Relaxed structures from a DFT study of a C dangling bond (backed by three Si) near the interface of SiO2 on the polar faces of 4H-SiC

They can include metastable forms and reference structures, such as a clean host or a free molecule. Learned potentials proposed many of the starting structures, and made any amorphous part.

A reaction's end (C91H10NO63Si120, net moment 1 μB), relaxed in HSE06:
285
Lattice="11.0972 0 0 -0.4268 11.089 0 -0.8096 0.6209 25.9901" pbc="T T T"
C 4.062 4.624 0.507
C 3.173 7.623 0.634
C 4.936 1.626 0.662
C 7.13 3.824 0.714
C 0.989 5.301 0.747
C 6.167 6.851 0.702
C 8.273 9.023 0.717
C 10.842 0.128 0.791
C 7.956 0.954 0.808
C 1.884 2.378 0.773
C 9.986 3.055 0.816
C 9.199 6.05 0.83
C 0.184 8.291 0.812
C 5.307 9.799 0.811
C 2.308 10.567 0.771
Si 3.624 2.888 1.246
Si 5.771 5.097 1.237
Si 2.762 5.85 1.193
Si 4.879 8.069 1.347
Si 7.032 10.285 1.344
Si 1.448 0.662 1.399
Si 6.615 2.124 1.368
Si 0.595 3.571 1.387
Si 7.868 7.312 1.354
Si 1.896 8.82 1.351
Si 9.984 9.508 1.381
Si 4.032 11.03 1.372
Si 9.625 1.359 1.522
Si 8.782 4.313 1.479
Si -0.212 6.584 1.451
C 2.767 5.832 3.135
C 6.609 2.137 3.247
C 3.629 2.887 3.169
C 5.76 5.079 3.159
C 7.886 7.305 3.24
C 4.888 8.053 3.227
C 1.913 8.798 3.239
C 7.038 10.284 3.239
C 1.474 0.662 3.277
C 0.625 3.601 3.272
C 8.748 4.349 3.32
C -0.21 6.565 3.303
C 10.007 9.514 3.267
C 4.041 11.024 3.251
C 9.612 1.381 3.361
Si 5.322 3.371 3.841
Si 2.349 4.114 3.826
Si 4.469 6.317 3.813
Si 6.177 0.411 3.877
Si 3.191 1.167 3.865
Si 0.218 1.889 3.937
Si 8.312 2.617 3.916
Si 10.464 4.838 3.915
Si 7.448 5.585 3.867
Si 1.511 7.065 3.859
Si 9.591 7.797 3.896
Si 6.6 8.55 3.857
Si 3.615 9.293 3.872
Si 0.625 10.018 3.888
Si 8.736 10.741 3.917
C 5.323 3.37 5.743
C 2.353 4.114 5.736
C 4.469 6.325 5.721
C 6.599 8.549 5.75
C 6.177 0.407 5.764
C 3.194 1.162 5.766
C 0.211 1.889 5.809
C 8.304 2.62 5.789
C 10.456 4.841 5.787
C 7.448 5.586 5.755
C 1.506 7.063 5.752
C 9.594 7.797 5.778
C 3.618 9.291 5.765
C 0.631 10.019 5.781
C 8.734 10.743 5.794
Si 1.491 0.658 6.41
Si 9.589 1.384 6.397
Si 6.593 2.127 6.386
Si 3.623 2.882 6.389
Si 0.652 3.619 6.391
Si 8.737 4.352 6.381
Si 5.739 5.098 6.366
Si 2.775 5.832 6.381
Si -0.204 6.571 6.378
Si 7.874 7.316 6.372
Si 4.894 8.051 6.373
Si 1.917 8.788 6.394
Si 10.02 9.521 6.407
Si 7.024 10.265 6.403
Si 4.045 11.015 6.396
C 5.735 5.102 8.246
C 7.872 7.324 8.244
C 1.489 0.661 8.297
C 9.586 1.382 8.265
C 6.588 2.118 8.265
C 3.623 2.877 8.286
C 0.656 3.62 8.265
C 8.74 4.35 8.256
C 2.77 5.833 8.279
C -0.201 6.575 8.252
C 4.894 8.053 8.267
C 1.917 8.789 8.283
C 10.021 9.526 8.289
C 7.022 10.271 8.292
C 4.043 11.012 8.29
Si 7 3.849 8.839
Si 9.173 6.108 8.83
Si 7.882 0.91 8.921
Si 4.89 1.643 8.944
Si 1.92 2.393 8.928
Si 10.05 3.098 8.854
Si 4.043 4.599 8.919
Si 1.063 5.339 8.913
Si 6.173 6.822 8.891
Si 3.198 7.557 8.918
Si 0.208 8.293 8.907
Si 8.306 9.038 8.908
Si 5.316 9.774 8.924
Si 2.341 10.514 8.919
Si -0.655 11.258 8.913
C 10.061 3.086 10.712
C 6.991 3.84 10.687
C 9.171 6.114 10.675
C 7.885 0.915 10.828
C 1.916 2.402 10.831
C 4.046 4.602 10.823
C 1.06 5.336 10.82
C 6.173 6.823 10.786
C 3.201 7.56 10.821
C 0.202 8.288 10.794
C 8.303 9.038 10.8
C 5.316 9.776 10.826
C 2.335 10.517 10.805
C -0.661 11.267 10.802
C 4.887 1.643 10.87
Si 8.74 4.347 11.093
Si 1.48 0.668 11.408
Si 5.779 5.085 11.389
Si -0.249 6.554 11.399
Si 7.89 7.292 11.39
Si 1.905 8.792 11.42
Si 10.021 9.535 11.397
Si 7.027 10.273 11.441
Si 9.594 1.418 11.456
Si 6.613 2.157 11.453
Si 3.608 2.894 11.501
Si 0.611 3.615 11.457
Si 2.772 5.836 11.453
Si 4.909 8.053 11.464
Si 4.029 10.991 11.481
C 8.746 4.331 12.816
C 1.482 0.671 13.263
C 5.824 5.075 13.267
C -0.278 6.524 13.298
C 7.907 7.261 13.283
C 1.885 8.789 13.293
C 10.023 9.55 13.265
C 7.026 10.273 13.328
C 9.588 1.445 13.429
C 6.627 2.171 13.383
C 0.57 3.619 13.406
C 2.791 5.853 13.354
C 4.925 8.049 13.404
C 4.026 10.973 13.402
C 3.588 2.916 13.459
Si 10.2 4.785 13.844
Si 7.645 5.428 13.791
Si 9.602 7.806 13.847
Si 8.362 2.874 13.874
Si 4.56 6.292 13.916
Si 1.428 7.064 13.893
Si 0.624 10.039 13.882
Si 8.735 10.767 13.929
Si 6.175 0.423 13.966
Si 3.167 1.141 13.958
Si 0.229 1.867 13.989
Si 5.354 3.409 13.958
Si 2.251 4.191 14.037
Si 6.67 8.519 13.959
Si 3.562 9.209 14.034
C 8.726 4.399 15.132
H 1.271 7.136 15.34
O 4.793 6.159 15.545
O 9.544 7.937 15.477
O 0.675 10.21 15.525
O 6.066 0.436 15.581
O 2.955 1.026 15.587
O 0.428 1.654 15.649
O 5.513 3.625 15.588
O 1.992 4.486 15.65
O 6.996 8.554 15.589
O 8.74 10.504 15.559
O 3.335 8.935 15.652
Si 8.491 8.995 16.125
Si 1.53 0.543 16.21
H 8.709 4.439 16.217
Si 5.18 4.911 16.511
Si 6.21 0.753 17.144
H 10.388 1.761 17.099
Si 2.396 5.138 17.085
O 2.446 6.752 17.086
Si 3.075 8.249 17.113
O 7.442 1.776 17.323
O 3.873 4.569 17.396
O 6.262 5.28 17.645
O 4.876 1.476 17.727
O 8.746 8.941 17.693
O 4.523 8.197 17.814
O 1.221 11.499 17.809
O 6.048 10.416 17.874
O 10.005 1.543 17.957
O 2.068 9.1 18.053
O 1.493 4.594 18.31
Si 8.593 2.153 18.391
O 8.697 3.775 18.516
O 8.929 6.476 18.705
Si 5.566 9.081 18.657
Si 8.384 7.986 18.94
Si 1.466 10.325 18.924
Si 4.532 2.228 19.123
O 6.774 8.089 19.06
Si 5.857 5.047 19.235
O 2.969 2.607 19.256
O 5.455 3.497 19.407
Si 8.676 5.072 19.485
Si 1.866 3.714 19.633
O 0.052 10.034 19.633
H 4.811 5.951 19.703
O 8.15 1.454 19.782
O 4.857 9.57 20.011
O 7.197 5.237 20.124
O 2.496 10.664 20.146
O 0.509 3.021 20.173
O 4.943 1.175 20.265
O 9.064 8.578 20.265
O 9.758 4.852 20.654
Si 4.037 10.784 20.665
Si 10.093 9.693 20.806
O 2.433 4.66 20.85
Si 8.66 1.155 21.28
Si -0.531 3.598 21.29
O 9.225 10.963 21.302
O 9.538 2.445 21.719
O 1.063 6.704 21.741
Si 1.647 5.245 22.147
O -0.197 9.043 22.051
O 7.334 0.93 22.211
O 4.468 10.73 22.224
H 6.486 3.858 22.327
O 0.417 4.219 22.465
Si 0.233 7.664 22.747
Si 5.607 11.528 23.07
O 10.01 6.862 23.246
O 2.521 5.467 23.491
O 5.248 1.593 23.874
O 9.022 4.477 24.032
O 1.205 7.921 24.016
O 9.643 2.129 24.349
O 4.151 3.712 24.267
O 5.008 6.052 24.305
O 6.706 8.233 24.317
O 3.96 8.292 24.291
O 2.314 10.153 24.347
O 6.111 10.594 24.27
O 2.616 1.607 24.377
O 8.684 10.429 24.363
O -0.06 11.372 24.365
Si 9.675 5.882 24.48
Si 3.643 5.182 24.614
H 6.112 3.849 24.684
Si 4.066 2.198 24.773
Si 5.308 7.564 24.831
Si 2.447 8.606 24.778
Si 7.309 9.695 24.849
Si 9.975 0.651 24.909
H 6.976 5.182 24.864
Si 1.442 11.365 24.919
Si 8.591 3.221 25.075
N 6.82 4.271 25.282
O -0.025 5.724 25.317
O 7.562 1.827 25.431
O 8.556 6.669 25.383
H 0.98 3.003 25.67
H -0.648 8.871 25.708
H 4.499 10.44 25.709
